Relaxed structures from a DFT study of P on Si's site at the single Shockley stacking fault (3,1) on (0001) in SiC (P63mc); 4H polytype

They can include metastable forms, forms that only their symmetry keeps from distorting, and reference structures, such as a clean host or a free molecule. Many lattices were held, and may come from another functional. Learned potentials proposed many of the starting structures, and made any amorphous part.

A periodic cell with the fault and a point defect at one site (144 C, 1 P and 143 Si atoms, charge +1), relaxed in r2SCAN:
288
Lattice="9.2277 -5.3276 0 0 10.6552 0 -1.538 -0.8879 30.2142" pbc="T T T"
Si 4.614 -2.664 0.001
Si 7.69 -2.664 0.001
Si 0 0 0.001
Si 3.076 0 0.001
Si 6.152 0 0.001
Si 1.538 2.664 0.001
Si 4.614 2.664 0.001
Si 7.69 2.664 0.001
Si 0 5.328 0.001
Si 3.076 5.328 0.001
Si 6.152 5.328 0.001
Si 1.538 7.992 0.001
C 4.615 -2.663 1.896
C 7.691 -2.663 1.896
C 0.001 0 1.896
C 3.077 0 1.896
C 6.153 0 1.896
C 1.539 2.664 1.896
C 4.615 2.664 1.896
C 7.691 2.664 1.896
C 0.001 5.328 1.896
C 3.077 5.328 1.896
C 6.153 5.328 1.896
C 1.539 7.992 1.896
Si 7.69 -4.439 2.517
Si 3.077 -1.775 2.517
Si 6.153 -1.776 2.517
Si 1.539 0.888 2.517
Si 4.615 0.888 2.517
Si 7.691 0.888 2.517
Si 0.001 3.552 2.517
Si 3.077 3.552 2.517
Si 6.153 3.552 2.517
Si 1.539 6.216 2.517
Si 4.615 6.216 2.517
Si 0.001 8.88 2.517
C 7.691 -4.439 4.408
C 3.077 -1.776 4.408
C 6.153 -1.776 4.408
C 1.539 0.888 4.408
C 4.615 0.888 4.408
C 7.691 0.888 4.408
C 0.001 3.552 4.408
C 3.077 3.552 4.408
C 6.153 3.552 4.408
C 1.539 6.216 4.408
C 4.615 6.216 4.408
C 0.001 8.88 4.408
Si 6.153 -3.551 5.035
Si 1.539 -0.888 5.034
Si 4.615 -0.888 5.034
Si 7.691 -0.887 5.034
Si 0.001 1.776 5.034
Si 3.077 1.776 5.033
Si 6.153 1.776 5.034
Si 1.539 4.44 5.034
Si 4.615 4.44 5.034
Si 7.691 4.44 5.034
Si 0.001 7.104 5.035
Si 3.077 7.104 5.034
C 6.152 -3.552 6.934
C 1.539 -0.888 6.932
C 4.614 -0.888 6.932
C 7.69 -0.888 6.933
C 0 1.776 6.932
C 3.076 1.776 6.932
C 6.152 1.776 6.932
C 1.538 4.44 6.932
C 4.615 4.44 6.932
C 7.691 4.44 6.933
C 0.001 7.103 6.934
C 3.076 7.103 6.933
Si 3.076 -1.777 7.549
Si 1.538 0.888 7.547
Si 4.615 0.888 7.548
Si 0 3.552 7.549
Si 3.076 3.552 7.547
Si 6.153 3.552 7.549
Si 7.691 -4.44 7.55
Si 6.152 -1.775 7.55
Si 7.69 0.888 7.55
Si 1.539 6.215 7.55
Si 4.614 6.215 7.55
Si 0.001 8.88 7.55
C 7.692 -4.44 9.446
C 3.077 -1.777 9.443
C 6.152 -1.775 9.446
C 1.539 0.888 9.443
C 4.614 0.888 9.443
C 7.689 0.888 9.446
C 0 3.552 9.443
C 3.077 3.551 9.443
C 6.153 3.552 9.443
C 1.539 6.214 9.446
C 4.614 6.214 9.446
C 0.002 8.88 9.446
Si 4.614 -2.665 10.067
Si 7.69 -2.663 10.067
Si 0.003 0.001 10.069
Si 3.077 -0.002 10.061
Si 6.15 0.001 10.069
Si 1.537 2.664 10.061
Si 4.616 2.664 10.061
Si 7.691 2.665 10.067
Si 0 5.328 10.067
Si 3.077 5.324 10.069
Si 6.154 5.328 10.067
Si 1.539 7.99 10.067
C 4.613 -2.667 11.967
C 7.688 -2.661 11.968
C 0.008 0.004 11.978
C 3.077 -0.003 11.965
C 6.145 0.004 11.978
C 1.537 2.665 11.965
C 4.617 2.665 11.965
C 7.693 2.666 11.968
C -0.002 5.328 11.968
C 3.077 5.319 11.978
C 6.156 5.328 11.968
C 1.54 7.988 11.967
Si 7.692 -4.436 12.585
Si 3.077 -1.782 12.583
Si 6.149 -1.776 12.585
Si 1.549 0.894 12.57
Si 4.604 0.894 12.57
Si 7.689 0.891 12.585
Si 3.077 3.54 12.571
Si -0.004 3.554 12.583
Si 6.158 3.555 12.583
Si 1.537 6.212 12.585
Si 4.617 6.212 12.585
Si 0.005 8.879 12.585
C 7.703 -4.436 14.477
C 3.077 -1.781 14.476
C 6.144 -1.767 14.476
C 1.592 0.919 14.498
C 4.562 0.919 14.498
C 7.679 0.891 14.477
C 3.077 3.49 14.498
C -0.003 3.554 14.476
C 6.157 3.554 14.476
C 1.542 6.204 14.477
C 4.612 6.203 14.477
C 0.01 8.888 14.477
Si 6.153 -3.552 15.107
Si 1.55 -0.9 15.114
Si 4.604 -0.9 15.114
Si 7.685 -0.884 15.106
Si -0.004 1.792 15.114
P 3.077 1.776 15.103
Si 6.158 1.792 15.114
Si 1.523 4.436 15.114
Si 4.631 4.436 15.114
Si 7.697 4.443 15.106
Si 0.001 7.104 15.107
Si 3.077 7.096 15.106
C 3.077 1.776 16.924
C 6.153 -3.552 16.989
C 1.538 -0.889 16.99
C 4.615 -0.889 16.99
C 7.69 -0.888 16.989
C 0 1.776 16.99
C 6.154 1.776 16.99
C 1.538 4.44 16.99
C 4.615 4.441 16.99
C 7.691 4.44 16.989
C 0.001 7.103 16.989
C 3.077 7.103 16.989
Si 4.615 -2.668 17.628
Si 7.687 -2.662 17.628
Si -0.002 -0.002 17.627
Si 3.077 -0.017 17.618
Si 6.155 -0.002 17.627
Si 1.525 2.672 17.618
Si 4.629 2.672 17.618
Si 7.694 2.666 17.628
Si -0.003 5.33 17.628
Si 3.077 5.33 17.627
Si 6.156 5.33 17.628
Si 1.538 7.987 17.628
C 4.614 -2.664 19.512
C 7.69 -2.665 19.512
C -0.001 -0.001 19.511
C 3.076 0.007 19.5
C 6.153 -0.001 19.511
C 1.544 2.66 19.5
C 4.607 2.66 19.5
C 7.689 2.663 19.512
C 0.001 5.327 19.512
C 3.076 5.328 19.511
C 6.151 5.327 19.512
C 1.538 7.992 19.512
Si 6.152 -3.552 20.149
Si 1.537 -0.888 20.145
Si 4.615 -0.888 20.145
Si 7.69 -0.889 20.149
Si 0 1.774 20.145
Si 3.076 1.775 20.147
Si 6.151 1.774 20.145
Si 1.539 4.44 20.145
Si 4.612 4.44 20.145
Si 7.689 4.439 20.149
Si 0 7.103 20.149
Si 3.076 7.104 20.149
C 6.151 -3.553 22.035
C 1.539 -0.888 22.032
C 4.611 -0.888 22.032
C 7.688 -0.889 22.035
C 0.001 1.776 22.032
C 3.075 1.775 22.032
C 6.15 1.776 22.032
C 1.537 4.437 22.032
C 4.613 4.437 22.032
C 7.689 4.439 22.035
C -0.001 7.103 22.035
C 3.075 7.102 22.035
Si 4.613 -2.665 22.664
Si 7.689 -2.664 22.664
Si 0 0 22.663
Si 3.075 -0.001 22.664
Si 6.15 0 22.663
Si 1.537 2.663 22.664
Si 4.613 2.663 22.664
Si 7.689 2.663 22.664
Si -0.001 5.326 22.664
Si 3.075 5.326 22.663
Si 6.151 5.326 22.664
Si 1.538 7.991 22.664
C 4.613 -2.664 24.546
C 7.689 -2.665 24.546
C -0.001 -0.001 24.546
C 3.075 0 24.546
C 6.15 -0.001 24.546
C 1.537 2.663 24.546
C 4.612 2.663 24.546
C 7.688 2.663 24.546
C -0.001 5.327 24.546
C 3.075 5.326 24.546
C 6.15 5.327 24.546
C 1.537 7.991 24.546
Si 7.689 -4.441 25.181
Si 3.075 -1.776 25.181
Si 6.151 -1.776 25.181
Si 1.537 0.887 25.181
Si 4.613 0.887 25.181
Si 7.689 0.887 25.181
Si -0.001 3.551 25.181
Si 3.075 3.551 25.181
Si 6.151 3.551 25.181
Si 1.537 6.215 25.181
Si 4.613 6.215 25.181
Si -0.001 8.879 25.181
C 7.689 -4.44 27.072
C 3.075 -1.776 27.072
C 6.151 -1.776 27.072
C 1.537 0.887 27.072
C 4.613 0.888 27.072
C 7.689 0.887 27.072
C -0.001 3.551 27.072
C 3.075 3.551 27.072
C 6.151 3.551 27.072
C 1.537 6.215 27.072
C 4.613 6.215 27.072
C -0.001 8.879 27.072
Si 4.613 -2.664 27.698
Si 7.689 -2.664 27.698
Si -0.001 0 27.698
Si 3.075 0 27.698
Si 6.151 0 27.698
Si 1.537 2.663 27.698
Si 4.613 2.663 27.698
Si 7.689 2.663 27.698
Si -0.001 5.327 27.698
Si 3.075 5.327 27.698
Si 6.151 5.327 27.698
Si 1.537 7.991 27.698
C 4.614 -2.664 29.585
C 7.69 -2.664 29.585
C 0 0 29.585
C 3.076 0 29.585
C 6.152 0 29.585
C 1.538 2.664 29.585
C 4.614 2.664 29.585
C 7.69 2.664 29.585
C 0 5.328 29.585
C 3.076 5.328 29.585
C 6.152 5.328 29.585
C 1.538 7.992 29.585

A periodic cell with the fault and a point defect at one site (144 C, 1 P and 143 Si atoms, charge +1), relaxed in r2SCAN:
288
Lattice="9.2277 -5.3276 0 0 10.6552 0 -1.538 -0.8879 30.2142" pbc="T T T"
Si 4.615 -2.664 0.002
Si 7.691 -2.664 0.002
Si 0.001 0 0.002
Si 3.077 0 0.002
Si 6.153 0 0.002
Si 1.539 2.664 0.002
Si 4.615 2.664 0.002
Si 7.691 2.664 0.002
Si 0.001 5.327 0.002
Si 3.077 5.327 0.002
Si 6.153 5.327 0.002
Si 1.539 7.991 0.002
C 4.615 -2.664 1.894
C 7.691 -2.664 1.894
C 0.001 0 1.895
C 3.077 0 1.895
C 6.153 0 1.894
C 1.539 2.664 1.895
C 4.615 2.664 1.895
C 7.691 2.664 1.894
C 0.001 5.328 1.894
C 3.077 5.328 1.894
C 6.153 5.328 1.894
C 1.539 7.991 1.895
Si 7.691 -4.44 2.518
Si 3.077 -1.776 2.518
Si 6.153 -1.776 2.518
Si 1.539 0.888 2.518
Si 4.615 0.888 2.518
Si 7.691 0.888 2.518
Si 0.001 3.552 2.518
Si 3.077 3.552 2.518
Si 6.153 3.552 2.518
Si 1.539 6.216 2.518
Si 4.615 6.216 2.518
Si 0.001 8.879 2.518
C 7.691 -4.44 4.406
C 3.077 -1.776 4.406
C 6.153 -1.776 4.406
C 1.539 0.888 4.406
C 4.615 0.888 4.406
C 7.69 0.888 4.406
C 0.001 3.552 4.406
C 3.077 3.552 4.406
C 6.153 3.552 4.406
C 1.539 6.215 4.406
C 4.615 6.216 4.406
C 0.001 8.879 4.406
Si 6.152 -3.552 5.034
Si 1.539 -0.888 5.034
Si 4.615 -0.888 5.035
Si 7.69 -0.888 5.035
Si 0.001 1.776 5.034
Si 3.077 1.776 5.034
Si 6.153 1.776 5.035
Si 1.539 4.44 5.035
Si 4.614 4.44 5.035
Si 7.69 4.44 5.034
Si 0.001 7.103 5.034
Si 3.077 7.103 5.035
C 6.152 -3.552 6.931
C 1.538 -0.888 6.931
C 4.614 -0.888 6.931
C 7.69 -0.888 6.931
C 0 1.776 6.931
C 3.076 1.776 6.931
C 6.152 1.776 6.931
C 1.538 4.439 6.931
C 4.614 4.44 6.931
C 7.69 4.44 6.931
C 0 7.103 6.931
C 3.076 7.103 6.931
Si 7.69 -4.44 7.549
Si 3.076 -1.776 7.55
Si 1.538 0.888 7.549
Si 4.614 0.888 7.55
Si 0 3.551 7.55
Si 3.076 3.551 7.55
Si 6.152 3.552 7.55
Si 4.614 6.216 7.55
Si 0 8.879 7.549
Si 6.152 -1.776 7.55
Si 7.69 0.888 7.55
Si 1.538 6.215 7.55
C 7.69 -4.44 9.442
C 3.076 -1.776 9.442
C 6.151 -1.776 9.443
C 1.538 0.888 9.442
C 4.614 0.888 9.443
C 7.69 0.887 9.443
C 0 3.551 9.442
C 3.077 3.551 9.443
C 6.152 3.552 9.443
C 1.538 6.215 9.443
C 4.614 6.216 9.443
C 0 8.879 9.442
Si 4.613 -2.663 10.068
Si 7.69 -2.664 10.066
Si 0 0 10.065
Si 3.077 0 10.066
Si 6.152 0 10.067
Si 1.538 2.664 10.066
Si 4.615 2.664 10.068
Si 7.69 2.663 10.066
Si 0 5.326 10.068
Si 3.076 5.327 10.067
Si 6.152 5.328 10.066
Si 1.538 7.991 10.066
C 4.612 -2.663 11.97
C 7.689 -2.664 11.967
C 0 0 11.966
C 3.077 0 11.967
C 6.152 0 11.966
C 1.539 2.664 11.967
C 4.617 2.665 11.97
C 7.69 2.662 11.967
C 0 5.324 11.97
C 3.076 5.327 11.966
C 6.151 5.328 11.967
C 1.538 7.99 11.967
Si 7.689 -4.439 12.577
Si 3.073 -1.774 12.585
Si 6.15 -1.775 12.583
Si 1.54 0.888 12.577
Si 4.616 0.888 12.583
Si 7.69 0.885 12.583
Si 0 3.548 12.585
Si 3.078 3.552 12.583
Si 6.155 3.553 12.585
Si 1.539 6.213 12.583
Si 4.612 6.216 12.583
Si 0 8.877 12.577
C 7.689 -4.439 14.476
C 3.069 -1.772 14.489
C 6.149 -1.776 14.479
C 1.541 0.889 14.476
C 4.617 0.889 14.479
C 7.691 0.884 14.479
C 0.001 3.543 14.489
C 3.08 3.552 14.479
C 6.16 3.555 14.489
C 1.538 6.212 14.479
C 4.612 6.217 14.479
C 0.001 8.876 14.476
Si 6.147 -3.549 15.096
Si 1.529 -0.883 15.084
Si 4.613 -0.885 15.099
Si 7.688 -0.892 15.099
Si 0.001 1.764 15.084
Si 3.082 1.778 15.096
Si 6.156 1.775 15.099
Si 1.541 4.436 15.099
Si 4.616 4.443 15.099
Si 7.701 4.445 15.084
Si 0.001 7.097 15.096
Si 3.073 7.103 15.099
C 6.147 -3.55 16.989
C 1.485 -0.858 17.01
C 4.602 -0.886 16.99
C 7.694 -0.902 16.99
C 0 1.713 17.011
C 3.081 1.777 16.989
C 6.161 1.784 16.99
C 1.535 4.426 16.99
C 4.627 4.442 16.99
C 7.743 4.469 17.01
C 0 7.097 16.989
C 3.067 7.111 16.99
Si 4.607 -2.661 17.625
Si 7.673 -2.669 17.632
P 0 -0.001 17.619
Si 3.081 0.016 17.632
Si 6.152 -0.001 17.625
Si 1.555 2.658 17.632
Si 4.621 2.667 17.625
Si 7.703 2.65 17.632
Si 0 5.319 17.625
Si 3.076 5.326 17.625
Si 6.148 5.343 17.632
Si 1.526 7.978 17.632
C 0 -0.002 19.448
C 4.613 -2.665 19.513
C 7.687 -2.665 19.514
C 3.077 0.001 19.514
C 6.152 -0.002 19.513
C 1.541 2.662 19.514
C 4.615 2.663 19.513
C 7.691 2.66 19.514
C 0 5.325 19.513
C 3.076 5.326 19.513
C 6.151 5.328 19.514
C 1.537 7.988 19.514
Si 1.552 -0.898 20.14
Si 4.617 -0.891 20.15
Si 7.689 -0.886 20.15
Si 0 1.79 20.14
Si 6.149 1.772 20.15
Si 4.611 4.437 20.15
Si 7.676 4.43 20.14
Si 6.148 -3.551 20.153
Si 3.08 1.776 20.153
Si 1.539 4.441 20.15
Si 0 7.098 20.153
Si 3.079 7.1 20.15
C 6.15 -3.553 22.036
C 1.532 -0.886 22.023
C 4.613 -0.889 22.035
C 7.69 -0.891 22.035
C 0 1.767 22.023
C 3.077 1.775 22.036
C 6.153 1.775 22.035
C 1.538 4.437 22.035
C 4.615 4.438 22.035
C 7.695 4.441 22.023
C 0 7.1 22.036
C 3.075 7.102 22.035
Si 4.612 -2.665 22.667
Si 7.688 -2.666 22.664
Si 0 -0.002 22.665
Si 3.076 0 22.664
Si 6.152 -0.002 22.667
Si 1.539 2.661 22.664
Si 4.615 2.663 22.667
Si 7.691 2.661 22.664
Si 0 5.324 22.667
Si 3.076 5.326 22.667
Si 6.152 5.327 22.664
Si 1.537 7.989 22.664
C 4.614 -2.665 24.547
C 7.691 -2.666 24.544
C 0 -0.001 24.544
C 3.074 -0.002 24.544
C 6.152 -0.001 24.547
C 1.536 2.661 24.544
C 4.614 2.662 24.547
C 7.69 2.664 24.544
C 0 5.326 24.547
C 3.076 5.326 24.547
C 6.153 5.325 24.544
C 1.538 7.992 24.544
Si 7.69 -4.441 25.182
Si 3.076 -1.777 25.182
Si 6.152 -1.777 25.182
Si 1.538 0.886 25.182
Si 4.613 0.886 25.182
Si 7.69 0.887 25.182
Si 0 3.55 25.182
Si 3.075 3.55 25.182
Si 6.152 3.55 25.182
Si 1.538 6.215 25.182
Si 4.614 6.214 25.182
Si 0 8.878 25.182
C 7.69 -4.441 27.071
C 3.076 -1.777 27.071
C 6.153 -1.777 27.071
C 1.538 0.887 27.071
C 4.614 0.887 27.071
C 7.69 0.888 27.071
C 0 3.551 27.071
C 3.076 3.551 27.071
C 6.152 3.551 27.071
C 1.538 6.215 27.071
C 4.615 6.214 27.071
C 0 8.879 27.071
Si 4.615 -2.665 27.699
Si 7.691 -2.665 27.699
Si 0.001 -0.001 27.699
Si 3.076 -0.001 27.699
Si 6.152 -0.001 27.699
Si 1.538 2.663 27.699
Si 4.614 2.663 27.699
Si 7.69 2.663 27.699
Si 0.001 5.327 27.699
Si 3.077 5.327 27.699
Si 6.153 5.327 27.699
Si 1.539 7.991 27.699
C 4.615 -2.664 29.583
C 7.691 -2.664 29.584
C 0.001 0 29.584
C 3.077 0 29.584
C 6.153 0 29.583
C 1.539 2.664 29.584
C 4.615 2.664 29.583
C 7.691 2.664 29.584
C 0.001 5.328 29.583
C 3.077 5.327 29.583
C 6.153 5.327 29.584
C 1.539 7.991 29.584

A periodic cell with the fault and a point defect at one site (144 C, 1 P and 143 Si atoms, charge +1), relaxed in r2SCAN:
288
Lattice="9.2277 -5.3276 0 0 10.6552 0 -1.538 -0.8879 30.2142" pbc="T T T"
Si 4.615 -2.663 0
Si 7.691 -2.663 -0.001
Si 0.001 0 -0.001
Si 3.077 0 -0.001
Si 6.153 0 0
Si 1.539 2.664 -0.001
Si 4.615 2.664 -0.001
Si 7.691 2.664 0
Si 0.001 5.328 0
Si 3.077 5.328 0
Si 6.153 5.328 0
Si 1.539 7.992 -0.001
C 4.615 -2.663 1.897
C 7.691 -2.663 1.896
C 0.001 0 1.896
C 3.077 0 1.896
C 6.153 0 1.897
C 1.539 2.664 1.896
C 4.615 2.664 1.896
C 7.69 2.664 1.897
C 0.001 5.328 1.897
C 3.077 5.328 1.897
C 6.153 5.328 1.897
C 1.539 7.992 1.896
Si 7.69 -4.439 2.515
Si 3.077 -1.776 2.515
Si 6.153 -1.776 2.516
Si 1.539 0.888 2.515
Si 4.615 0.888 2.515
Si 7.691 0.888 2.516
Si 0.001 3.552 2.515
Si 3.077 3.552 2.515
Si 6.153 3.552 2.516
Si 1.539 6.216 2.516
Si 4.615 6.216 2.516
Si 0.001 8.88 2.515
C 7.69 -4.44 4.408
C 3.077 -1.776 4.408
C 6.153 -1.776 4.409
C 1.538 0.888 4.408
C 4.615 0.888 4.408
C 7.69 0.888 4.409
C 0.001 3.552 4.408
C 3.076 3.552 4.408
C 6.152 3.552 4.409
C 1.538 6.216 4.409
C 4.614 6.216 4.409
C 0 8.879 4.408
Si 6.152 -3.552 5.033
Si 1.538 -0.889 5.03
Si 4.614 -0.888 5.032
Si 7.691 -0.888 5.033
Si 0 1.776 5.03
Si 3.077 1.776 5.03
Si 6.152 1.776 5.033
Si 1.538 4.44 5.032
Si 4.614 4.44 5.033
Si 7.69 4.44 5.032
Si 0 7.104 5.033
Si 3.076 7.104 5.033
C 6.152 -3.553 6.935
C 1.537 -0.889 6.931
C 4.613 -0.889 6.933
C 7.69 -0.889 6.934
C -0.001 1.776 6.931
C 3.076 1.776 6.931
C 6.15 1.775 6.934
C 1.537 4.439 6.933
C 4.612 4.439 6.934
C 7.689 4.439 6.933
C -0.001 7.104 6.935
C 3.075 7.104 6.934
Si 7.69 -4.441 7.548
Si 3.075 -1.775 7.548
Si 6.152 -1.777 7.549
Si 1.537 0.887 7.536
Si 4.612 0.887 7.548
Si 0 3.551 7.548
Si 3.074 3.551 7.548
Si 6.151 3.551 7.549
Si 1.537 6.216 7.549
Si 4.613 6.215 7.55
Si -0.001 8.88 7.548
Si 7.689 0.887 7.55
C 7.693 -4.441 9.449
C 3.074 -1.773 9.449
C 6.151 -1.776 9.443
C 1.537 0.887 9.433
C 4.609 0.887 9.449
C 7.689 0.887 9.445
C 0.002 3.548 9.449
C 3.073 3.548 9.449
C 6.151 3.551 9.443
C 1.537 6.215 9.443
C 4.613 6.215 9.445
C 0.001 8.883 9.449
Si 4.613 -2.663 10.067
Si 7.687 -2.663 10.069
Si 0.008 0.004 10.054
Si 3.067 0.004 10.054
Si 6.15 -0.001 10.067
Si 1.537 2.654 10.054
Si 4.616 2.665 10.069
Si 7.689 2.665 10.067
Si 0 5.326 10.067
Si 3.074 5.326 10.067
Si 6.152 5.327 10.067
Si 1.537 7.988 10.069
C 4.605 -2.654 11.964
C 7.685 -2.662 11.966
C 0.054 0.031 11.987
C 3.021 0.031 11.986
C 6.138 0.002 11.965
C 1.537 2.6 11.986
C 4.618 2.666 11.966
C 7.698 2.673 11.964
C 0.004 5.315 11.964
C 3.071 5.315 11.965
C 6.164 5.329 11.964
C 1.537 7.986 11.966
Si 7.684 -4.424 12.601
Si 3.064 -1.788 12.601
Si 6.145 -1.773 12.594
P 1.538 0.887 12.592
Si 4.618 0.903 12.601
Si 7.689 0.887 12.591
Si -0.017 3.548 12.601
Si 3.092 3.547 12.601
Si 6.158 3.555 12.594
Si 1.538 6.208 12.594
Si 4.613 6.215 12.591
Si 0.011 8.867 12.601
C 1.538 0.888 14.411
C 7.689 -4.44 14.477
C 3.077 -1.777 14.477
C 6.151 -1.776 14.477
C 4.615 0.887 14.477
C 7.69 0.888 14.475
C 0 3.553 14.477
C 3.076 3.553 14.477
C 6.153 3.552 14.477
C 1.538 6.214 14.477
C 4.614 6.216 14.475
C -0.001 8.878 14.477
Si 6.148 -3.55 15.109
Si 1.538 -0.905 15.1
Si 4.616 -0.89 15.111
Si 7.686 -0.886 15.11
Si -0.015 1.784 15.1
Si 3.091 1.784 15.1
Si 6.156 1.777 15.109
Si 1.538 4.442 15.111
Si 4.617 4.442 15.109
Si 7.687 4.438 15.111
Si -0.001 7.099 15.109
Si 3.076 7.099 15.11
C 6.152 -3.553 16.989
C 1.538 -0.88 16.977
C 4.614 -0.888 16.989
C 7.691 -0.888 16.989
C 0.007 1.772 16.977
C 3.068 1.771 16.977
C 6.151 1.775 16.989
C 1.538 4.44 16.989
C 4.613 4.439 16.989
C 7.689 4.439 16.989
C 0 7.104 16.989
C 3.076 7.104 16.989
Si 4.614 -2.664 17.626
Si 7.69 -2.665 17.621
Si -0.001 -0.001 17.623
Si 3.077 -0.001 17.623
Si 6.152 -0.001 17.627
Si 1.538 2.665 17.623
Si 4.613 2.663 17.621
Si 7.689 2.663 17.627
Si 0 5.328 17.627
Si 3.076 5.328 17.626
Si 6.151 5.327 17.627
Si 1.538 7.992 17.621
C 4.614 -2.664 19.512
C 7.692 -2.666 19.508
C 0 0 19.509
C 3.075 0 19.509
C 6.152 -0.001 19.512
C 1.537 2.663 19.509
C 4.611 2.662 19.508
C 7.689 2.663 19.512
C 0 5.328 19.512
C 3.075 5.328 19.512
C 6.151 5.327 19.512
C 1.538 7.994 19.508
Si 6.152 -3.553 20.146
Si 1.537 -0.888 20.146
Si 4.613 -0.889 20.146
Si 7.69 -0.889 20.146
Si 0 1.775 20.146
Si 3.075 1.775 20.146
Si 6.15 1.775 20.146
Si 1.537 4.439 20.146
Si 4.613 4.439 20.146
Si 7.689 4.439 20.146
Si -0.001 7.104 20.146
Si 3.075 7.104 20.146
C 6.152 -3.552 22.034
C 1.537 -0.888 22.034
C 4.613 -0.888 22.034
C 7.689 -0.889 22.034
C 0 1.775 22.034
C 3.075 1.775 22.034
C 6.151 1.776 22.034
C 1.537 4.439 22.034
C 4.613 4.439 22.034
C 7.69 4.439 22.034
C 0 7.103 22.034
C 3.075 7.103 22.034
Si 4.613 -2.664 22.662
Si 7.689 -2.664 22.663
Si 0 -0.001 22.663
Si 3.075 0 22.663
Si 6.151 -0.001 22.662
Si 1.537 2.663 22.663
Si 4.613 2.663 22.663
Si 7.689 2.663 22.662
Si 0 5.327 22.662
Si 3.075 5.327 22.662
Si 6.151 5.327 22.662
Si 1.537 7.991 22.663
C 4.614 -2.664 24.547
C 7.69 -2.664 24.547
C 0 0 24.547
C 3.075 0 24.547
C 6.151 0 24.547
C 1.538 2.663 24.547
C 4.613 2.663 24.547
C 7.689 2.663 24.547
C 0 5.327 24.547
C 3.076 5.327 24.547
C 6.151 5.327 24.547
C 1.538 7.991 24.547
Si 7.69 -4.44 25.18
Si 3.076 -1.776 25.18
Si 6.152 -1.776 25.18
Si 1.538 0.888 25.18
Si 4.614 0.888 25.18
Si 7.689 0.888 25.18
Si 0 3.551 25.18
Si 3.076 3.551 25.18
Si 6.152 3.551 25.18
Si 1.538 6.215 25.18
Si 4.614 6.215 25.18
Si 0 8.879 25.18
C 7.69 -4.44 27.073
C 3.076 -1.776 27.073
C 6.152 -1.776 27.073
C 1.538 0.888 27.073
C 4.614 0.888 27.073
C 7.69 0.888 27.073
C 0 3.552 27.073
C 3.076 3.552 27.073
C 6.152 3.552 27.073
C 1.538 6.215 27.073
C 4.614 6.216 27.073
C 0 8.879 27.073
Si 4.614 -2.664 27.696
Si 7.69 -2.664 27.696
Si 0 0 27.696
Si 3.076 0 27.696
Si 6.152 0 27.696
Si 1.538 2.664 27.696
Si 4.614 2.664 27.696
Si 7.69 2.664 27.696
Si 0 5.328 27.696
Si 3.076 5.328 27.696
Si 6.152 5.328 27.696
Si 1.538 7.991 27.696
C 4.615 -2.663 29.585
C 7.691 -2.663 29.585
C 0.001 0 29.585
C 3.077 0 29.585
C 6.153 0 29.585
C 1.539 2.664 29.585
C 4.615 2.664 29.585
C 7.691 2.664 29.585
C 0.001 5.328 29.585
C 3.077 5.328 29.585
C 6.153 5.328 29.585
C 1.539 7.992 29.585
